Relaxed surfaces of Sr3Ca2Ti2O11 (C2/m)

Miller indices refer to the conventional cell with roughly a = 32.6 Å, b = 3.8 Å, c = 3.8 Å, beta = 96.7°. A slab's termination, or an adsorbate's site, needn't be the most stable one. Unless it was free, the lattice is the bulk crystal's, which may come from another functional.

A (11-1) slab (8 Ca, 44 O, 12 Sr and 8 Ti atoms), relaxed in r2SCAN with the first 32 atoms held:
72
Lattice="5.4306 0 0 2.4133 16.155 0 0 0 26.319" pbc="T T F"
O 2.863 5.895 11.535
O 5.417 9.022 11.637
O 5.464 3.992 11.684
Sr 5.37 6.506 11.731
Sr 2.704 0.051 11.802
O 5.419 0.051 11.802
Ti 5.4 2.079 11.784
Ca 2.644 3.674 11.794
Ca 5.177 12.582 11.81
Ti 2.422 14.177 11.82
Sr 2.452 9.751 11.873
O 2.357 12.264 11.92
O 2.404 7.234 11.967
O 4.958 10.361 12.069
O 1.334 2.073 13.13
O 4.055 2.069 13.123
O 3.761 14.234 13.189
O 6.47 14.237 13.196
O 5.567 5.946 14.25
O 2.738 4.043 14.399
Sr 2.643 6.556 14.446
O 2.691 9.073 14.352
O 2.693 0.101 14.517
Sr 5.408 0.101 14.517
Ti 2.673 2.13 14.499
Ca 5.348 3.724 14.509
Ca 2.451 12.633 14.525
Ti 5.126 14.227 14.535
Sr 5.156 9.801 14.588
O 5.061 12.314 14.635
O 5.108 7.285 14.682
O 2.232 10.412 14.784
O 0.997 2.116 8.017
O 6.862 14.055 8.051
O 5.116 16.141 8.878
Ti 2.461 2.053 9.002
O 2.952 3.884 9.033
Ti 5.396 14.171 9.027
Sr 0.012 0.031 9.086
O 4.885 12.32 9.15
Ca 5.285 3.731 9.244
O 5.655 5.941 9.245
Sr 2.693 6.477 9.172
O 5.07 7.294 9.257
Sr 5.127 9.756 9.318
Ca 2.555 12.489 9.305
O 2.752 8.96 9.45
O 2.173 10.311 9.357
O 4.251 1.922 10.257
O 3.596 14.269 10.344
O 1.551 2.009 10.574
O 6.308 14.197 10.608
O 4.218 2.109 15.71
O 3.544 14.298 15.745
O 1.499 2.037 15.975
O 6.275 14.385 16.062
O 2.342 7.347 16.869
Ca 2.54 3.818 17.014
O 2.922 5.995 16.962
Sr 5.398 6.551 17.001
O 5.455 9.013 17.062
Sr 2.402 9.829 17.147
O 4.871 10.366 17.074
Ca 5.241 12.576 17.075
Sr 2.67 0.121 17.233
O 5.64 3.987 17.169
Ti 5.129 2.136 17.292
O 2.143 12.423 17.286
Ti 2.633 14.254 17.317
O 5.41 0.165 17.441
O 3.664 2.252 18.268
O 4.098 14.191 18.302

A (100) slab (2 Ca, 11 O, 3 Sr and 2 Ti atoms), relaxed in r2SCAN:
18
Lattice="3.8321 0 0 0 3.8479 0 0 0 29.7582" pbc="T T F"
O 0 0.431 7.662
Sr 1.916 1.939 8.47
O 0 3.704 9.038
O 1.916 1.878 10.936
Ca 0 0.065 11.253
O 1.916 0.002 12.886
O 0 1.931 12.884
Ti 1.916 1.945 12.853
Sr 0 0 14.879
O 1.916 1.924 14.879
O 0 1.917 16.874
Ti 1.916 1.903 16.905
O 1.916 3.846 16.872
Ca 0 3.783 18.505
O 1.916 1.97 18.823
O 0 0.144 20.72
Sr 1.916 1.909 21.289
O 0 3.417 22.096

A (11-1) slab (8 Ca, 44 O, 12 Sr and 8 Ti atoms), relaxed in r2SCAN with the first 32 atoms held:
72
Lattice="5.4306 0 0 2.4133 16.155 0 0 0 26.3252" pbc="T T F"
O 2.863 5.895 11.535
O 5.417 9.022 11.637
O 5.464 3.992 11.684
Sr 5.37 6.506 11.731
Sr 2.704 0.051 11.802
O 5.419 0.051 11.802
Ti 5.4 2.079 11.784
Ca 2.644 3.674 11.794
Ca 5.177 12.582 11.81
Ti 2.422 14.177 11.82
Sr 2.452 9.751 11.873
O 2.357 12.264 11.92
O 2.404 7.234 11.967
O 4.958 10.361 12.069
O 1.334 2.073 13.13
O 4.055 2.069 13.123
O 3.761 14.234 13.189
O 6.47 14.237 13.196
O 5.567 5.946 14.25
O 2.738 4.043 14.399
Sr 2.643 6.556 14.446
O 2.691 9.073 14.352
O 2.693 0.101 14.517
Sr 5.408 0.101 14.517
Ti 2.673 2.13 14.499
Ca 5.348 3.724 14.509
Ca 2.451 12.633 14.525
Ti 5.126 14.227 14.535
Sr 5.156 9.801 14.588
O 5.061 12.314 14.635
O 5.108 7.285 14.682
O 2.232 10.412 14.784
O 0.986 2.099 8.017
O 3.384 14.07 8.062
O 5.232 16.142 8.842
Ti 2.459 2.04 8.989
O 2.947 3.871 9.005
Ti 4.861 14.173 9.022
Sr 5.365 0.033 9.089
O 5.349 12.327 9.122
Ca 5.286 3.726 9.239
O 5.671 5.935 9.243
Sr 2.708 6.462 9.162
O 5.087 7.289 9.256
Sr 5.15 9.757 9.32
Ca 2.26 12.49 9.288
O 2.795 8.929 9.449
O 2.281 10.3 9.361
O 4.238 1.95 10.279
O 6.654 14.249 10.348
O 1.548 1.985 10.563
O 3.954 14.197 10.612
O 4.226 2.084 15.718
O 6.681 14.289 15.747
O 1.501 2.064 15.964
O 3.933 14.367 16.046
O 2.368 7.348 16.866
Ca 2.552 3.819 17.02
O 2.942 5.993 16.96
Sr 5.418 6.547 16.998
O 5.509 8.999 17.065
Sr 2.439 9.836 17.15
O 4.952 10.358 17.076
Ca 4.968 12.586 17.089
Sr 2.636 0.126 17.232
O 5.644 3.983 17.184
Ti 5.144 2.133 17.299
O 2.627 12.44 17.331
Ti 2.151 14.265 17.331
O 0.09 0.17 17.478
O 3.674 2.249 18.266
O 6.101 14.219 18.294
